Relaxed point defects in In3GaSe3 (Pnnm)

Each is one defect in a periodic cell, named by the atoms that it adds and removes. Nearby atoms may have rearranged, and its site needn't be the most stable one. Unless it was free, the lattice is the bulk crystal's, which may come from another functional.

Se in place of one In atom (Ga12In35Se37, charge -3), loosely relaxed in r2SCAN:
84
Lattice="0 0 -11.9613 0 -12.342 0 -15.5248 0 0" pbc="T T T"
Se -7.005 -1.97 -11.953
Se -8.652 -10.532 -11.931
In -8.757 -7.461 -11.917
In -6.503 -4.885 -11.918
In -1.123 -11.054 -10.091
In -12.236 -10.404 -10.056
In -4.927 -11.939 -10.027
Se -11.357 -7.9 -10.026
Se -9.411 -4.276 -9.955
In -3.448 -1.983 -9.959
Ga -8.5 -1.95 -9.963
In -14.355 -1.185 -9.992
In -10.577 -0.341 -9.972
Ga -7.138 -10.524 -9.938
Se -6.347 -8.169 -9.897
Se -0.874 -8.182 -9.851
Se -4.426 -4.389 -9.9
Se -14.621 -4.154 -9.935
In -2.863 -5.811 -8.133
Se -3.531 -10.643 -7.981
Se -13.943 -10.497 -7.967
Ga -14.838 -8.154 -7.976
In -4.442 -8.146 -8.005
In -8.551 -7.265 -7.956
In -12.705 -6.633 -7.991
Ga -0.725 -4.284 -8.029
In -11.245 -4.225 -7.99
Se -6.991 -1.925 -7.98
Se -1.588 -1.937 -8
Se -12.062 -1.71 -7.967
Se -8.61 -10.508 -7.938
In -6.423 -4.752 -7.865
In -4.929 -11.984 -5.971
In -1.158 -11.054 -5.957
Ga -7.114 -10.545 -5.968
In -12.068 -10.377 -6.046
Se -0.797 -8.145 -6
Se -11.239 -7.891 -6.031
Se -4.175 -4.507 -5.984
Se -14.846 -4.37 -5.963
Se -9.426 -4.261 -6.014
Ga -8.488 -1.955 -6.003
In -3.41 -2.021 -6.002
In -14.44 -1.398 -5.954
In -10.526 -0.349 -6.03
Se -6.163 -8.181 -5.929
Se -13.857 -10.494 -4.07
Ga -14.772 -8.171 -4.09
In -6.443 -4.811 -4.079
Se -3.579 -10.569 -3.992
Se -8.654 -10.545 -4.02
In -8.651 -7.365 -4.043
In -12.66 -6.627 -4.043
In -11.193 -4.222 -4
Se -7.004 -1.954 -4.024
Se -1.628 -2.005 -3.978
Se -11.977 -1.692 -4.01
Ga -0.734 -4.338 -3.9
In -4.445 -8.011 -3.797
In -2.53 -6.034 -2.906
Se -0.776 -8.35 -2.193
Se -14.498 -4.055 -2.081
In -4.951 -11.876 -1.97
In -1.201 -11.242 -1.957
Ga -7.191 -10.504 -2.003
In -12.187 -10.39 -1.954
Se -6.506 -8.13 -2.021
Se -11.305 -7.882 -1.989
Se -9.378 -4.294 -2.013
Se -4.555 -4.289 -2.034
Ga -8.472 -1.965 -2
In -3.494 -1.93 -2.031
In -14.273 -1.15 -2.041
In -10.536 -0.341 -1.999
Se -1.795 -5.831 -0.218
Ga -0.381 -3.975 -0.076
Se -3.547 -10.592 -0.011
Se -13.992 -10.332 -0.034
In -4.368 -7.794 -0.029
Ga -15.331 -7.437 -0.045
In -12.792 -6.631 -0.034
In -11.202 -4.272 -0.013
Se -1.625 -1.865 -0.03
Se -11.987 -1.726 -0.012

Se in place of one In atom (Ga12In35Se37, charge +2, atomic moments summing to 0.6 μB), loosely relaxed in r2SCAN:
84
Lattice="0 0 -11.9613 0 -12.342 0 -15.5248 0 0" pbc="T T T"
Se -8.664 -10.486 -11.951
In -11.071 -4.176 -11.95
Se -6.931 -1.923 -11.954
Se -12.035 -1.72 -11.957
Se -3.19 -10.327 -11.94
In -6.653 -4.889 -11.939
In -4.778 -11.762 -10.063
Ga -7.077 -10.431 -10.075
In -12.122 -10.428 -9.97
Se -0.745 -8.079 -9.964
Se -4.265 -4.424 -10.025
Ga -8.413 -1.922 -9.977
In -3.347 -1.908 -10.037
In -14.435 -1.364 -9.964
In -10.569 -0.433 -9.982
In -1.051 -10.971 -9.862
Se -11.213 -7.899 -9.878
Se -14.697 -4.395 -9.931
Se -9.31 -4.279 -9.937
Se -6.959 -7.951 -9.608
In -9.169 -8.385 -8.165
Se -8.488 -10.907 -7.967
Se -3.6 -10.433 -7.986
In -4.745 -8.008 -7.966
In -12.842 -6.327 -8.047
In -2.954 -5.793 -7.994
In -6.602 -4.761 -7.954
Ga -0.746 -4.348 -7.978
Se -1.55 -1.973 -8.024
Se -6.91 -1.858 -7.988
Se -13.869 -10.361 -7.929
Ga -14.811 -8.065 -7.949
In -11.087 -4.143 -7.948
Se -12.012 -1.68 -7.948
Se -10.781 -7.888 -6.108
In -4.798 -11.931 -5.971
In -1.103 -10.959 -5.999
In -11.965 -10.35 -6.019
Se -0.808 -8.045 -5.999
Se -4.265 -4.386 -5.968
Se -14.772 -4.283 -5.995
Se -9.284 -4.282 -5.979
Ga -8.384 -1.922 -5.963
In -3.281 -1.937 -5.983
In -14.439 -1.294 -5.98
In -10.531 -0.421 -5.977
Ga -7.009 -10.573 -5.904
Se -6.454 -8.154 -5.895
Se -13.825 -10.336 -4.075
Ga -14.8 -8.059 -4.06
In -2.925 -5.779 -3.961
In -6.644 -4.81 -3.977
Ga -0.729 -4.332 -3.999
In -11.077 -4.124 -4.011
Se -1.532 -1.954 -3.955
Se -6.906 -1.881 -3.961
Se -12.011 -1.66 -3.987
Se -8.545 -10.723 -3.931
Se -3.536 -10.473 -3.942
In -8.934 -7.988 -3.919
In -12.906 -6.249 -3.9
In -4.615 -8.042 -3.82
In -1.036 -10.961 -2.055
Se -6.735 -7.941 -2.143
Se -11.271 -7.816 -2.128
In -12.08 -10.354 -2.023
Se -0.707 -8.07 -2.024
Se -14.659 -4.381 -2.045
Se -9.315 -4.253 -2.01
Ga -8.412 -1.902 -1.975
In -14.416 -1.324 -2.012
In -10.551 -0.382 -1.974
In -4.793 -11.789 -1.888
Ga -7.079 -10.421 -1.875
Se -4.269 -4.415 -1.939
In -3.337 -1.908 -1.947
Se -4.303 -8.114 -0.323
In -12.731 -6.445 -0.086
Se -13.898 -10.416 -0.021
Ga -14.785 -8.109 0
In -8.911 -7.4 -0.046
In -2.83 -5.874 -0.022
Ga -0.631 -4.402 -0.004
Se -1.455 -2.029 -0.012

Se in place of one In atom (Ga12In35Se37, charge -2, atomic moments summing to 0.6 μB), loosely relaxed in r2SCAN:
84
Lattice="0 0 -11.9613 0 -12.342 0 -15.5248 0 0" pbc="T T T"
Se -7.013 -1.961 -11.955
Se -8.629 -10.491 -11.942
In -8.827 -7.444 -11.94
In -6.531 -4.855 -11.92
In -1.046 -11.067 -10.064
In -12.213 -10.39 -10.059
In -4.906 -11.914 -10.024
Ga -7.114 -10.501 -9.962
Se -11.36 -7.881 -10.039
Se -9.415 -4.281 -9.961
Se -14.691 -4.205 -9.956
Ga -8.502 -1.954 -9.965
In -3.46 -1.98 -9.959
In -14.347 -1.226 -9.991
In -10.573 -0.339 -9.965
Se -6.279 -8.124 -9.912
Se -4.45 -4.38 -9.891
Se -0.867 -8.209 -9.832
In -2.873 -5.795 -8.125
Se -3.527 -10.65 -7.977
Se -13.895 -10.477 -7.957
Se -8.572 -10.467 -7.963
Ga -14.819 -8.146 -7.965
In -4.396 -8.149 -7.971
In -8.515 -7.218 -7.973
In -12.693 -6.616 -7.991
Ga -0.747 -4.273 -8.016
In -11.236 -4.211 -7.99
Se -6.992 -1.92 -7.976
Se -1.612 -1.928 -7.999
Se -12.06 -1.7 -7.97
In -6.423 -4.728 -7.856
In -4.935 -11.993 -5.972
In -1.124 -11.055 -5.979
Ga -7.099 -10.525 -5.97
In -12.019 -10.35 -6.038
Se -0.79 -8.142 -6.006
Se -11.179 -7.858 -6.031
Se -4.191 -4.514 -5.973
Se -14.86 -4.358 -5.963
Se -9.427 -4.264 -6.008
Ga -8.483 -1.954 -5.992
In -3.425 -2.031 -5.998
In -14.455 -1.385 -5.958
In -10.533 -0.363 -6.016
Se -6.161 -8.161 -5.938
Se -13.84 -10.497 -4.084
Ga -14.761 -8.179 -4.104
In -12.663 -6.616 -4.053
In -6.473 -4.808 -4.083
Se -3.546 -10.59 -4.012
Se -8.611 -10.494 -3.992
In -8.682 -7.361 -3.987
In -11.197 -4.212 -3.997
Se -1.64 -1.98 -3.974
Se -7 -1.945 -4.014
Se -11.996 -1.689 -4.002
In -4.388 -8.037 -3.869
Ga -0.757 -4.315 -3.915
In -2.554 -6.019 -2.979
Se -0.77 -8.364 -2.215
In -4.917 -11.863 -1.989
In -1.098 -11.234 -1.973
Ga -7.146 -10.48 -1.984
In -12.199 -10.396 -1.952
Se -6.382 -8.097 -2.002
Se -11.338 -7.88 -1.98
Se -9.393 -4.287 -2.003
Se -4.573 -4.298 -2.043
Se -14.588 -4.121 -2.035
Ga -8.48 -1.96 -2
In -3.504 -1.941 -2.03
In -14.276 -1.215 -2.017
In -10.546 -0.341 -1.993
Se -1.922 -5.959 -0.237
Ga -0.507 -4.055 -0.053
Se -3.475 -10.539 -0.02
Se -13.995 -10.356 -0.026
In -4.459 -7.974 -0.009
Ga -15.364 -7.465 -0.044
In -12.832 -6.621 -0.028
In -11.226 -4.269 -0.009
Se -1.654 -1.908 -0.029
Se -12.002 -1.722 -0.002

Se in place of one Ga atom (Ga11In36Se37, charge +1), loosely relaxed in r2SCAN:
84
Lattice="0 0 -11.9613 0 -12.342 0 -15.5248 0 0" pbc="T T T"
Se -13.977 -10.41 -11.96
Se -8.59 -10.432 -11.954
Ga -14.851 -8.064 -11.96
In -12.72 -6.539 -11.956
In -8.896 -7.469 -11.936
In -12.16 -10.363 -9.969
Ga -7.097 -10.445 -9.978
Se -6.149 -8.115 -9.995
Se -0.814 -8.045 -9.961
Se -11.304 -7.858 -9.961
Se -4.163 -4.511 -9.999
Se -9.351 -4.208 -9.994
Ga -8.438 -1.865 -9.989
In -10.573 -0.344 -9.988
In -4.974 -11.976 -9.95
In -1.084 -11.019 -9.948
In -3.432 -1.987 -9.91
In -14.346 -1.419 -9.861
Se -14.599 -4.463 -9.661
Se -3.509 -10.656 -7.979
Se -13.946 -10.413 -7.957
Se -8.59 -10.439 -7.987
In -4.393 -8.168 -7.961
In -8.912 -7.487 -7.999
In -12.756 -6.482 -7.975
In -6.7 -4.851 -8.023
In -11.115 -4.188 -7.971
Se -1.572 -1.981 -7.975
Se -6.943 -1.88 -8.001
Se -11.963 -1.677 -7.954
Ga -14.844 -8.073 -7.95
In -2.849 -5.829 -7.91
Ga -0.711 -4.339 -7.856
In -4.961 -11.984 -5.985
In -1.115 -11.051 -5.97
Ga -7.101 -10.466 -5.989
In -12.115 -10.331 -5.975
Se -6.229 -8.117 -5.995
Se -0.818 -8.097 -5.967
Se -11.247 -7.837 -5.973
Se -4.355 -4.453 -5.991
Se -14.679 -4.29 -5.974
Se -9.293 -4.222 -5.982
In -3.401 -1.98 -5.995
Ga -8.411 -1.87 -5.983
In -14.391 -1.313 -5.986
In -10.515 -0.304 -5.982
In -2.864 -5.829 -4.066
Ga -0.739 -4.328 -4.12
Se -3.528 -10.642 -3.994
Se -8.586 -10.453 -3.977
Se -13.938 -10.405 -3.986
In -4.419 -8.156 -4.013
Ga -14.844 -8.066 -3.989
In -8.894 -7.515 -3.973
In -12.733 -6.507 -3.983
In -6.713 -4.875 -3.958
In -11.125 -4.184 -3.997
Se -1.585 -1.972 -4.008
Se -6.935 -1.896 -3.977
Se -11.967 -1.671 -4.004
Se -14.65 -4.412 -2.288
In -3.456 -1.976 -2.079
In -14.351 -1.342 -2.097
In -4.982 -11.962 -2.013
In -1.106 -11.018 -2.024
In -12.145 -10.355 -1.98
Ga -7.106 -10.44 -1.98
Se -6.175 -8.099 -1.976
Se -0.822 -8.05 -1.985
Se -11.28 -7.854 -1.993
Se -4.176 -4.5 -1.978
Se -9.348 -4.215 -1.983
Ga -8.435 -1.872 -1.989
In -10.566 -0.345 -1.984
Se -3.486 -10.704 -0.009
In -4.347 -8.225 -0.013
In -2.797 -5.811 -0.021
In -6.676 -4.851 -0.012
In -11.179 -4.181 -0.009
Se -0.439 -4.064 -0.034
Se -6.931 -1.887 -0.009
Se -1.664 -1.869 -0.027
Se -12.062 -1.693 -0.001

Se in place of one Ga atom (Ga11In36Se37, charge -1), relaxed in r2SCAN:
84
Lattice="0 0 -11.9613 0 -12.342 0 -15.5248 0 0" pbc="T T T"
Se -8.57 -10.437 -11.951
Ga -14.923 -7.798 -11.956
In -2.767 -5.764 -11.956
Se -0.233 -4.915 -11.958
Se -12.089 -1.782 -11.959
In -8.86 -7.492 -11.934
In -4.924 -11.978 -9.972
In -1.049 -11.055 -9.977
Ga -7.059 -10.458 -9.979
In -12.245 -10.432 -10.011
Se -6.157 -8.108 -9.994
Se -4.133 -4.406 -10.008
Se -9.326 -4.217 -9.99
Ga -8.465 -1.853 -9.988
In -3.249 -1.893 -10.035
In -14.541 -1.543 -9.978
In -10.646 -0.399 -9.991
Se -0.811 -8.048 -9.91
Se -11.274 -7.947 -9.945
Se -14.667 -4.469 -9.598
In -6.687 -4.847 -8.054
Se -3.536 -10.614 -7.96
Se -8.582 -10.44 -7.997
In -4.417 -8.129 -7.958
In -8.911 -7.5 -7.99
In -12.744 -6.508 -7.973
In -11.083 -4.232 -7.961
Se -6.947 -1.872 -8.015
Se -13.931 -10.441 -7.927
Ga -14.826 -8.1 -7.944
In -2.876 -5.786 -7.922
Se -1.595 -1.94 -7.922
Se -11.975 -1.735 -7.947
Ga -0.75 -4.295 -7.826
In -4.975 -11.934 -5.983
In -1.146 -11.049 -5.969
Ga -7.125 -10.458 -5.984
In -12.06 -10.373 -5.979
Se -6.257 -8.091 -5.987
Se -0.797 -8.103 -5.964
Se -11.195 -7.894 -5.976
Se -4.406 -4.425 -5.98
Se -14.694 -4.28 -5.989
Se -9.234 -4.24 -5.99
In -3.472 -1.952 -5.981
Ga -8.394 -1.867 -5.986
In -14.396 -1.286 -5.973
In -10.545 -0.388 -5.989
Ga -0.742 -4.313 -4.143
Se -3.565 -10.596 -4.01
Se -13.915 -10.449 -4.015
Se -8.58 -10.449 -3.958
Ga -14.816 -8.111 -3.995
In -4.447 -8.111 -3.995
In -8.889 -7.511 -3.977
In -12.736 -6.515 -3.964
In -2.878 -5.787 -4.035
In -11.08 -4.234 -4.014
Se -1.593 -1.953 -4.047
Se -6.937 -1.875 -3.96
Se -11.963 -1.733 -4.012
In -6.681 -4.847 -3.908
Se -14.651 -4.483 -2.383
In -4.933 -11.973 -1.995
In -1.066 -11.055 -2.023
Ga -7.071 -10.456 -1.973
Se -6.186 -8.095 -1.957
Se -0.808 -8.059 -2.033
Se -11.251 -7.949 -2.01
Se -9.316 -4.221 -1.982
Ga -8.453 -1.858 -1.981
In -14.536 -1.55 -1.989
In -10.634 -0.402 -1.974
In -12.227 -10.432 -1.937
Se -4.122 -4.399 -1.944
In -3.252 -1.884 -1.936
Se -3.451 -10.616 -0.011
Se -14.058 -10.36 0.001
In -4.316 -8.14 -0.004
In -12.595 -6.65 -0.003
In -6.601 -4.829 -0.003
In -11.149 -4.243 -0.009
Se -6.947 -1.878 -0.003
Se -1.48 -1.553 -0.006

Se in place of one Ga atom (Ga11In36Se37, charge -3), loosely relaxed in r2SCAN:
84
Lattice="0 0 -11.9613 0 -12.342 0 -15.5248 0 0" pbc="T T T"
In -9.013 -7.521 -11.956
Se -13.986 -10.321 -11.941
Ga -15.386 -7.082 -11.872
In -12.83 -6.52 -11.901
Se -1.123 -5.057 -11.499
In -3.32 -1.961 -10.052
In -0.892 -11.233 -10.039
Ga -7.088 -10.514 -9.962
In -12.238 -10.402 -10.004
Se -6.285 -8.148 -9.955
Se -11.357 -7.877 -9.958
Se -4.458 -4.374 -9.977
Se -9.298 -4.202 -9.972
Ga -8.429 -1.846 -9.966
In -14.315 -1.532 -10.021
In -10.553 -0.312 -9.953
In -4.915 -11.991 -9.942
Se -0.815 -8.211 -9.807
Se -14.143 -4.288 -9.593
In -2.492 -5.926 -8.564
In -4.333 -8.074 -8.052
Se -3.504 -10.623 -7.985
Se -8.588 -10.487 -7.968
In -8.981 -7.52 -7.954
Ga -0.481 -4.311 -8.044
Se -1.531 -2.013 -8.031
Se -6.911 -1.864 -7.992
Se -13.896 -10.433 -7.887
Ga -14.811 -8.099 -7.893
In -12.752 -6.462 -7.916
In -6.632 -4.848 -7.916
In -11.082 -4.218 -7.939
Se -11.891 -1.679 -7.923
Se -4.168 -4.51 -6.083
In -4.871 -11.98 -6.001
In -1.119 -11.046 -5.976
Ga -7.042 -10.496 -6.01
Se -6.165 -8.128 -6.044
Se -14.712 -4.315 -5.954
Se -9.227 -4.174 -5.978
In -3.346 -2.03 -6.007
Ga -8.369 -1.821 -5.976
In -14.369 -1.353 -5.998
In -10.506 -0.334 -5.96
In -12.054 -10.354 -5.926
Se -0.813 -8.103 -5.931
Se -11.216 -7.894 -5.937
In -6.607 -4.881 -4.144
Se -3.524 -10.6 -4.004
Se -8.577 -10.47 -4.028
Se -13.939 -10.393 -3.981
In -4.406 -8.095 -4.004
In -8.997 -7.49 -3.976
In -2.801 -5.767 -4.018
In -11.091 -4.183 -4.047
Se -1.517 -1.973 -4.006
Se -6.884 -1.887 -3.988
Se -11.96 -1.672 -4.009
Ga -14.863 -8.059 -3.931
In -12.896 -6.318 -3.868
Ga -0.598 -4.333 -3.948
Se -14.411 -4.413 -2.261
Se -6.302 -8.15 -2.067
Se -4.361 -4.303 -2.122
In -4.934 -11.977 -2.03
Ga -7.107 -10.51 -2.034
Se -0.888 -8.033 -1.995
Se -11.385 -7.841 -1.955
Se -9.312 -4.191 -2.019
In -3.259 -1.874 -1.968
Ga -8.43 -1.845 -2.031
In -10.555 -0.302 -2.025
In -0.944 -11.041 -1.895
In -12.227 -10.379 -1.911
In -14.399 -1.588 -1.931
In -3.399 -5.804 -0.141
Se -3.525 -10.638 -0.011
Se -8.586 -10.473 -0.012
In -4.588 -8.269 -0.037
In -6.839 -4.84 -0.043
In -11.143 -4.238 -0.015
Se -6.96 -1.886 -0.02
Se -11.932 -1.702 -0.006
Se -1.549 -1.633 -0.01

Se in place of one Ga atom (Ga11In36Se37, charge -2, atomic moments summing to 0.7 μB), loosely relaxed in r2SCAN:
84
Lattice="0 0 -11.9613 0 -12.342 0 -15.5248 0 0" pbc="T T T"
Se -11.992 -1.682 -11.953
Se -13.991 -10.386 -11.936
Ga -15.372 -7.054 -11.904
In -12.807 -6.53 -11.912
Se -1.111 -5.025 -11.497
In -0.844 -11.195 -10.052
In -4.915 -12.001 -9.952
Ga -7.091 -10.511 -9.966
In -12.219 -10.385 -10
Se -6.291 -8.146 -9.953
Se -11.335 -7.871 -9.966
Se -4.439 -4.389 -9.965
Se -9.31 -4.199 -9.982
In -3.309 -1.977 -10.039
Ga -8.424 -1.853 -9.971
In -14.332 -1.556 -9.996
In -10.544 -0.305 -9.954
Se -0.842 -8.202 -9.846
Se -14.157 -4.279 -9.604
In -2.528 -5.929 -8.481
Se -3.48 -10.647 -8.004
Se -8.581 -10.504 -7.965
In -4.346 -8.105 -8.045
Ga -0.489 -4.31 -8.031
Se -1.522 -2.015 -8.022
Se -6.915 -1.861 -7.989
Se -13.908 -10.415 -7.907
Ga -14.822 -8.089 -7.919
In -8.972 -7.537 -7.939
In -12.747 -6.456 -7.936
In -6.647 -4.843 -7.933
In -11.089 -4.195 -7.949
Se -11.923 -1.658 -7.94
Se -4.199 -4.514 -6.078
In -4.854 -11.98 -5.998
In -1.099 -11.039 -5.986
Ga -7.038 -10.498 -6.001
Se -6.16 -8.138 -6.034
Se -0.815 -8.088 -5.952
Se -14.691 -4.321 -5.965
Se -9.242 -4.17 -5.982
In -3.345 -2.043 -6.004
Ga -8.383 -1.825 -5.979
In -14.376 -1.354 -5.981
In -10.531 -0.333 -5.956
In -12.079 -10.347 -5.926
Se -11.24 -7.882 -5.94
In -6.616 -4.868 -4.13
Se -3.48 -10.618 -3.994
Se -8.574 -10.48 -4.026
Se -13.968 -10.397 -3.979
In -4.39 -8.119 -3.998
In -8.988 -7.492 -3.978
In -2.809 -5.768 -4.027
Ga -0.6 -4.336 -3.975
In -11.088 -4.177 -4.033
Se -1.502 -1.973 -4.01
Se -6.9 -1.877 -3.988
Se -11.978 -1.67 -3.982
Ga -14.868 -8.06 -3.95
In -12.874 -6.34 -3.879
Se -14.431 -4.457 -2.262
Se -6.288 -8.148 -2.065
Se -4.352 -4.3 -2.12
In -4.916 -11.967 -2.02
Ga -7.104 -10.503 -2.032
Se -0.898 -8.031 -2.006
Se -11.389 -7.851 -1.955
Se -9.318 -4.188 -2
In -3.242 -1.88 -1.975
Ga -8.427 -1.849 -2.02
In -10.559 -0.303 -2.007
In -0.912 -10.996 -1.855
In -12.237 -10.381 -1.923
In -14.419 -1.657 -1.946
In -3.394 -5.794 -0.143
Se -3.503 -10.629 -0.002
Se -8.586 -10.481 -0.016
In -4.584 -8.265 -0.029
In -8.991 -7.526 -0.01
In -6.841 -4.836 -0.044
In -11.164 -4.217 -0.013
Se -6.949 -1.881 -0.016
Se -1.513 -1.581 0
